Relaxed structures from a DFT study of Cu at the Σ3 (112)[1-10] symmetric tilt grain boundary in fcc Ir

They can include metastable forms and reference structures, such as a clean host or a free molecule. Learned potentials proposed many of the starting structures, and made any amorphous part.

A slab (CuIr127), relaxed in r2SCAN with the first 16 atoms held:
128
Lattice="5.4376 6.6597 0 -5.4376 6.6597 0 0 0 37.24" pbc="T T F"
Ir -2.042 2.775 17.245
Ir 0.677 2.776 17.245
Ir -2.042 9.435 17.245
Ir 0.677 9.435 17.245
Ir -3.402 4.942 18.081
Ir -0.683 4.942 18.081
Ir 2.036 4.942 18.081
Ir -0.683 11.602 18.081
Ir -0.683 1.612 19.157
Ir -3.402 8.273 19.157
Ir -0.683 8.272 19.157
Ir 2.036 8.272 19.157
Ir -4.761 6.105 19.993
Ir -2.042 6.105 19.993
Ir 0.677 6.106 19.993
Ir 3.396 6.105 19.993
Ir -2.045 5.099 6.495
Ir 0.674 5.099 6.495
Ir 3.393 5.099 6.495
Ir 0.674 11.759 6.495
Ir -3.404 7.23 7.211
Ir -0.685 7.229 7.211
Ir 2.033 7.229 7.211
Ir 4.752 7.229 7.211
Ir -2.045 2.769 7.836
Ir 0.674 2.769 7.837
Ir -2.045 9.429 7.837
Ir 0.674 9.429 7.837
Ir -3.405 4.985 8.716
Ir -0.686 4.985 8.716
Ir 2.032 4.985 8.716
Ir -0.686 11.645 8.716
Ir -4.764 7.243 9.529
Ir -2.045 7.243 9.529
Ir 0.674 7.243 9.529
Ir 3.392 7.243 9.529
Ir -0.685 2.787 10.232
Ir 2.033 2.788 10.232
Ir -0.685 9.447 10.232
Ir 2.034 9.447 10.232
Ir -2.044 4.993 11.042
Ir 0.675 4.993 11.042
Ir 3.394 4.993 11.042
Ir 0.675 11.652 11.042
Ir -3.403 7.212 11.854
Ir -0.685 7.212 11.854
Ir 2.034 7.212 11.854
Ir 4.753 7.212 11.854
Ir -2.043 2.788 12.585
Ir 0.676 2.788 12.585
Ir -2.043 9.448 12.585
Ir 0.676 9.448 12.585
Ir -3.404 5.007 13.41
Ir -0.685 5.007 13.41
Ir 2.034 5.007 13.409
Ir -0.685 11.667 13.41
Ir -4.761 7.216 14.217
Ir -2.042 7.216 14.217
Ir 0.676 7.216 14.217
Ir 3.395 7.215 14.217
Ir -0.683 2.772 14.917
Ir 2.036 2.772 14.917
Ir -0.684 9.432 14.917
Ir 2.035 9.432 14.917
Ir -2.042 5.004 15.782
Ir 0.677 5.003 15.782
Ir 3.396 5.003 15.782
Ir 0.677 11.663 15.782
Ir -3.402 7.197 16.61
Ir -0.683 7.197 16.61
Ir 2.036 7.197 16.609
Ir 4.755 7.197 16.609
Ir -0.683 3.866 20.629
Ir 2.037 3.868 20.629
Ir -0.684 10.527 20.629
Ir 2.036 10.526 20.629
Ir 0.676 1.673 21.456
Ir -2.042 8.334 21.456
Ir 0.678 8.332 21.456
Ir 3.396 8.334 21.459
Ir -3.402 6.101 22.32
Ir -0.684 6.101 22.32
Ir 2.037 6.103 22.32
Ir 4.753 6.103 22.32
Ir -2.042 3.884 23.02
Ir 0.676 3.887 23.021
Ir -2.042 10.543 23.02
Ir 0.676 10.546 23.021
Ir -0.68 1.675 23.836
Ir -3.4 8.336 23.829
Ir -0.688 8.336 23.829
Ir 2.029 8.335 23.836
Ir -4.763 6.116 24.651
Ir -2.043 6.118 24.653
Ir 0.677 6.116 24.651
Ir 3.395 6.117 24.652
Ir -0.682 3.883 25.38
Ir 2.036 3.88 25.384
Ir -0.686 10.54 25.384
Ir 2.032 10.543 25.38
Ir 0.673 1.661 26.191
Ir -2.044 8.326 26.198
Ir 0.676 8.322 26.19
Ir 3.393 8.332 26.21
Ir -3.406 6.118 27.003
Ir -0.684 6.117 27.002
Ir 2.037 6.118 27.002
Ir 4.75 6.118 27.002
Ir -2.045 3.915 27.706
Ir 0.679 3.909 27.706
Ir -2.045 10.561 27.732
Ir 0.668 10.569 27.706
Ir -0.674 1.664 28.515
Ir -3.394 8.306 28.532
Ir -0.694 8.306 28.529
Ir 2.021 8.325 28.516
Ir -4.76 6.111 29.394
Ir -2.045 6.09 29.358
Ir 0.671 6.11 29.393
Ir 3.392 6.091 29.408
Ir -0.674 3.912 30.023
Ir 2.024 3.911 30.015
Ir -0.675 10.57 30.015
Ir 2.023 10.572 30.023
Ir 0.621 1.766 30.735
Cu -2.045 8.431 30.734
Ir 0.727 8.426 30.736
Ir 3.392 8.447 30.734

A slab (CuIr127), relaxed in r2SCAN with the first 16 atoms held:
128
Lattice="5.4376 6.6597 0 -5.4376 6.6597 0 0 0 37.24" pbc="T T F"
Ir -2.042 2.775 17.245
Ir 0.677 2.776 17.245
Ir -2.042 9.435 17.245
Ir 0.677 9.435 17.245
Ir -3.402 4.942 18.081
Ir -0.683 4.942 18.081
Ir 2.036 4.942 18.081
Ir -0.683 11.602 18.081
Ir -0.683 1.612 19.157
Ir -3.402 8.273 19.157
Ir -0.683 8.272 19.157
Ir 2.036 8.272 19.157
Ir -4.761 6.105 19.993
Ir -2.042 6.105 19.993
Ir 0.677 6.106 19.993
Ir 3.396 6.105 19.993
Ir -2.045 5.099 6.495
Ir 0.674 5.099 6.495
Ir 3.393 5.099 6.495
Ir 0.674 11.759 6.495
Ir -3.404 7.23 7.211
Ir -0.685 7.229 7.211
Ir 2.033 7.23 7.211
Ir 4.752 7.229 7.211
Ir -2.045 2.769 7.837
Ir 0.674 2.769 7.837
Ir -2.045 9.429 7.837
Ir 0.674 9.429 7.837
Ir -3.405 4.985 8.716
Ir -0.686 4.985 8.716
Ir 2.032 4.985 8.716
Ir -0.686 11.645 8.716
Ir -4.764 7.243 9.529
Ir -2.045 7.243 9.529
Ir 0.674 7.243 9.529
Ir 3.392 7.243 9.529
Ir -0.685 2.787 10.232
Ir 2.033 2.788 10.233
Ir -0.685 9.447 10.232
Ir 2.033 9.447 10.233
Ir -2.044 4.993 11.042
Ir 0.675 4.993 11.042
Ir 3.394 4.993 11.042
Ir 0.675 11.652 11.042
Ir -3.403 7.212 11.854
Ir -0.684 7.212 11.854
Ir 2.034 7.212 11.854
Ir 4.753 7.212 11.854
Ir -2.043 2.788 12.585
Ir 0.676 2.788 12.585
Ir -2.043 9.448 12.585
Ir 0.676 9.448 12.585
Ir -3.404 5.007 13.409
Ir -0.685 5.007 13.41
Ir 2.034 5.007 13.409
Ir -0.685 11.667 13.409
Ir -4.761 7.215 14.216
Ir -2.042 7.215 14.216
Ir 0.676 7.215 14.216
Ir 3.395 7.215 14.216
Ir -0.683 2.771 14.918
Ir 2.035 2.772 14.917
Ir -0.683 9.431 14.918
Ir 2.035 9.431 14.917
Ir -2.042 5.003 15.782
Ir 0.677 5.003 15.782
Ir 3.396 5.003 15.782
Ir 0.677 11.663 15.782
Ir -3.402 7.197 16.61
Ir -0.683 7.197 16.609
Ir 2.036 7.197 16.61
Ir 4.755 7.196 16.608
Ir -0.683 3.867 20.635
Ir 2.035 3.867 20.632
Ir -0.683 10.528 20.63
Ir 2.037 10.527 20.632
Ir 0.676 1.675 21.458
Ir -2.041 8.334 21.456
Ir 0.677 8.334 21.456
Ir 3.397 8.334 21.458
Ir -3.402 6.101 22.316
Ir -0.683 6.099 22.317
Ir 2.035 6.101 22.316
Ir 4.754 6.098 22.319
Ir -2.046 3.885 23.034
Ir 0.679 3.886 23.034
Ir -2.042 10.543 23.022
Ir 0.676 10.543 23.022
Ir -0.685 1.673 23.835
Ir -3.405 8.334 23.823
Ir -0.685 8.336 23.833
Ir 2.036 8.334 23.823
Ir -2.043 6.118 24.648
Ir 0.676 6.118 24.648
Ir -4.761 6.114 24.651
Ir 3.394 6.114 24.652
Ir -0.685 3.891 25.4
Ir 2.032 3.881 25.383
Ir -0.684 10.543 25.391
Ir 2.037 10.54 25.382
Ir 0.673 1.665 26.195
Ir -2.043 8.325 26.188
Ir 0.674 8.324 26.188
Ir 3.396 8.325 26.195
Ir -3.401 6.114 27
Ir -0.685 6.113 27.003
Ir 2.03 6.114 27.001
Ir 4.752 6.112 27.012
Ir -2.053 3.917 27.712
Ir 0.681 3.916 27.711
Ir -2.034 10.56 27.725
Ir 0.664 10.559 27.724
Ir -0.686 1.66 28.524
Ir -3.395 8.306 28.529
Ir -0.686 8.334 28.502
Ir 2.023 8.307 28.529
Ir -4.755 6.111 29.351
Ir -2.05 6.1 29.401
Ir 0.68 6.101 29.401
Ir 3.385 6.11 29.351
Ir -0.685 3.898 30.034
Ir 2.016 3.89 30.02
Ir 2.05 10.549 30.02
Cu -0.684 10.675 30.151
Ir 0.673 1.763 30.748
Ir 3.394 8.424 30.748
Ir -1.98 8.48 30.72
Ir 0.609 8.479 30.72

A slab (CuIr127), relaxed in r2SCAN with the first 16 atoms held:
128
Lattice="5.4376 6.6597 0 -5.4376 6.6597 0 0 0 37.24" pbc="T T F"
Ir -2.042 2.775 17.245
Ir 0.677 2.776 17.245
Ir -2.042 9.435 17.245
Ir 0.677 9.435 17.245
Ir -3.402 4.942 18.081
Ir -0.683 4.942 18.081
Ir 2.036 4.942 18.081
Ir -0.683 11.602 18.081
Ir -0.683 1.612 19.157
Ir -3.402 8.273 19.157
Ir -0.683 8.272 19.157
Ir 2.036 8.272 19.157
Ir -4.761 6.105 19.993
Ir -2.042 6.105 19.993
Ir 0.677 6.106 19.993
Ir 3.396 6.105 19.993
Ir -2.045 5.098 6.495
Ir 0.674 5.098 6.495
Ir 3.393 5.098 6.495
Ir 0.674 11.758 6.495
Ir -3.404 7.229 7.211
Ir -0.685 7.229 7.211
Ir 2.034 7.229 7.211
Ir 4.752 7.229 7.211
Ir -2.045 2.768 7.836
Ir 0.674 2.768 7.836
Ir -2.045 9.428 7.837
Ir 0.674 9.428 7.836
Ir -3.405 4.985 8.716
Ir -0.686 4.985 8.716
Ir 2.032 4.985 8.716
Ir -0.686 11.644 8.716
Ir -4.764 7.242 9.528
Ir -2.045 7.242 9.529
Ir 0.674 7.242 9.528
Ir 3.392 7.242 9.529
Ir -0.685 2.787 10.232
Ir 2.033 2.787 10.232
Ir -0.685 9.447 10.232
Ir 2.033 9.447 10.232
Ir -2.044 4.992 11.042
Ir 0.675 4.992 11.042
Ir 3.394 4.992 11.042
Ir 0.675 11.652 11.042
Ir -3.403 7.211 11.854
Ir -0.684 7.211 11.854
Ir 2.035 7.211 11.854
Ir 4.753 7.211 11.854
Ir -2.043 2.788 12.585
Ir 0.676 2.788 12.585
Ir -2.043 9.448 12.585
Ir 0.676 9.447 12.585
Ir -3.404 5.007 13.409
Ir -0.685 5.007 13.409
Ir 2.034 5.007 13.409
Ir -0.685 11.666 13.409
Ir -4.761 7.215 14.216
Ir -2.042 7.215 14.217
Ir 0.677 7.215 14.216
Ir 3.395 7.215 14.216
Ir -0.683 2.772 14.918
Ir 2.035 2.771 14.918
Ir -0.683 9.431 14.918
Ir 2.035 9.431 14.918
Ir -2.042 5.002 15.783
Ir 0.677 5.003 15.781
Ir 3.396 5.003 15.781
Ir 0.677 11.663 15.781
Ir -3.402 7.197 16.608
Ir -0.683 7.197 16.608
Ir 2.036 7.196 16.61
Ir 4.755 7.196 16.61
Ir -0.682 3.867 20.646
Ir 2.038 3.866 20.626
Ir -0.685 10.526 20.626
Ir 2.035 10.527 20.646
Ir 0.676 1.672 21.454
Ir -2.042 8.336 21.458
Ir 0.678 8.332 21.454
Ir 3.396 8.329 21.46
Ir -3.404 6.103 22.317
Ir -0.681 6.102 22.316
Ir 2.037 6.1 22.321
Ir 4.753 6.1 22.321
Ir -2.043 3.892 23.025
Ir 0.674 3.885 23.022
Ir -2.043 10.545 23.029
Ir 0.678 10.544 23.022
Ir -0.685 1.675 23.831
Ir -3.4 8.338 23.824
Ir -0.689 8.338 23.824
Ir 2.034 8.334 23.831
Ir -2.042 6.12 24.649
Ir -4.763 6.119 24.655
Ir 0.678 6.119 24.655
Ir 3.394 6.103 24.667
Ir -0.687 3.883 25.383
Ir 2.021 3.877 25.38
Ir -0.671 10.536 25.38
Ir 2.036 10.543 25.383
Ir 0.682 1.671 26.192
Ir -2.044 8.328 26.186
Ir 0.669 8.331 26.193
Ir 3.393 8.319 26.194
Ir -3.402 6.123 26.995
Ir -0.687 6.123 26.995
Ir 2.035 6.113 27.006
Ir 4.751 6.113 27.006
Ir -2.045 3.915 27.707
Ir 0.662 3.923 27.715
Cu -2.043 10.562 27.669
Ir 0.685 10.582 27.715
Ir -0.687 1.656 28.521
Ir -3.403 8.329 28.505
Ir -0.689 8.329 28.506
Ir 2.033 8.316 28.521
Ir -4.761 6.108 29.375
Ir -2.043 6.099 29.385
Ir 0.675 6.108 29.375
Ir 3.394 6.083 29.413
Ir -0.69 3.9 30.027
Ir 2.053 3.912 29.979
Ir -0.704 10.572 29.98
Ir 2.036 10.56 30.027
Ir 0.693 1.782 30.733
Ir -2.045 8.433 30.717
Ir 0.656 8.44 30.733
Ir 3.394 8.432 30.725
